Relaxed structures: Im-3m Li(100) on Pm-3n V3Sb(100)

2 cells of Li(100) on 1 of V3Sb(100), with [011] along [010]; the film is strained by −0.3% and −0.3% in the plane and +0.6% along its normal. The learned potential PET-MAD placed the film on the substrate, for up to three pairs of terminations. DFT then relaxed up to 6 Å on each side of the interface, with the rest of the substrate held and the rest of the film rigid, and the same atoms of each slab alone.

The interface (Li14Sb5V15), relaxed in r2SCAN+rVV10:
34
Lattice="4.8986 0 0 0 4.8986 0 0 0 35.84" pbc="T T F"
Sb 2.443 2.44 6.783
V 1.181 4.887 7.179
V 3.708 4.89 7.182
V 4.894 2.45 8.133
V 2.447 1.234 9.373
V 2.446 3.661 9.367
Sb 4.897 4.897 9.512
V 4.898 2.447 10.639
V 1.225 0 11.871
V 3.674 0 11.871
Sb 2.449 2.449 11.871
V 0 2.458 13.089
Sb 0 0.002 14.271
V 2.449 1.257 14.343
V 2.449 3.648 14.359
V 0 2.457 15.608
V 1.18 4.827 16.672
V 3.719 4.827 16.672
Sb 2.449 2.353 16.913
V 0 3.058 17.927
Li 2.45 3.953 19.125
Li 0.003 0.664 19.158
Li 2.453 1.483 20.125
Li 0.003 3.425 20.746
Li 0.007 1.1 22.174
Li 2.455 3.72 22.175
Li 2.457 1.187 23.993
Li 0.007 3.636 23.993
Li 0.005 1.19 25.688
Li 2.454 3.639 25.688
Li 2.453 1.195 27.376
Li 0.004 3.644 27.376
Li 0 1.197 29.237
Li 2.449 3.646 29.237

The strained slab of Im-3m Li(100) alone (Li14), relaxed in r2SCAN+rVV10:
14
Lattice="4.8986 0 0 0 4.8986 0 0 0 24" pbc="T T F"
Li 0.015 1.237 6.575
Li 2.466 3.687 6.573
Li 2.464 1.236 8.448
Li 0.017 3.685 8.448
Li 0.014 1.234 10.206
Li 2.466 3.683 10.206
Li 2.463 1.231 11.987
Li 0.014 3.68 11.987
Li 0.011 1.234 13.682
Li 2.461 3.683 13.682
Li 2.46 1.238 15.37
Li 0.01 3.688 15.37
Li 0.007 1.241 17.231
Li 2.456 3.69 17.231

The interface (Li14Sb5V15), relaxed in r2SCAN+rVV10:
34
Lattice="4.8986 0 0 0 4.8986 0 0 0 35.84" pbc="T T F"
V 4.87 2.449 6.694
Sb 4.898 4.898 7.619
V 2.448 1.35 7.782
V 2.447 3.545 7.773
V 0.002 2.45 8.895
V 1.22 0 10.157
V 3.683 0.002 10.156
Sb 2.452 2.45 10.228
V 0.003 2.45 11.418
Sb 0 0 12.618
V 2.449 1.225 12.618
V 2.449 3.674 12.618
V 4.897 2.449 13.853
Sb 2.446 2.449 15.024
V 1.214 4.898 15.075
V 3.681 4.898 15.075
V 4.892 2.45 16.318
V 2.444 1.268 17.418
V 2.443 3.631 17.419
Sb 0.009 0 17.567
Li 0.091 2.45 18.995
Li 3.388 4.896 19.787
Li 0.921 0.004 20.404
Li 2.59 2.45 20.546
Li 0.214 2.457 22.218
Li 2.936 0.008 22.508
Li 0.373 0.01 24.101
Li 2.822 2.459 24.101
Li 2.819 0.012 25.796
Li 0.37 2.462 25.796
Li 0.369 0.017 27.484
Li 2.818 2.467 27.484
Li 2.815 0.019 29.345
Li 0.366 2.469 29.345
